Relaxed crystal structures

GeSi2 (P-3m1), relaxed in r2SCAN+rVV10:
{"group": "P-3m1", "cell": {"a": 3.89, "c": 9.522}, "sites": [["Ge", "2c", 0, 0, 0.1286], ["Si", "2d", "1/3", "2/3", 0.213], ["Si", "2d", "1/3", "2/3", 0.4598]]}

GeSi (P3112), relaxed in r2SCAN+rVV10:
{"group": "P3_112", "cell": {"a": 5.542, "c": 5.173}, "sites": [["Ge", "3a", 0.7709, 0.2291, "1/3"], ["Si", "3b", 0.2351, 0.7649, "5/6"]]}

AlGeAs (Imm2), relaxed in r2SCAN+rVV10:
{"group": "Imm2", "cell": {"a": 4.01, "b": 12.091, "c": 5.672}, "sites": [["Ge", "2a", 0, 0, 0], ["Ge", "2b", 0, 0.5, 0.745], ["Al", "4d", 0, 0.3336, -0.0033], ["As", "4d", 0, 0.1659, 0.7495]]}

CaGe2As2 (R-3m), relaxed in r2SCAN+rVV10:
{"group": "R-3m", "cell": {"a": 3.935, "c": 24.808}, "sites": [["Ca", "3a", 0, 0, 0], ["Ge", "6c", 0, 0, 0.2062], ["As", "6c", 0, 0, 0.4106]]}

GeSi3 (R3m), relaxed in r2SCAN+rVV10:
{"group": "R3m", "cell": {"a": 3.877, "c": 18.989}, "sites": [["Ge", "3a", 0, 0, 0], ["Si", "3a", 0, 0, 0.1263], ["Si", "3a", 0, 0, 0.5], ["Si", "3a", 0, 0, 0.6237]]}
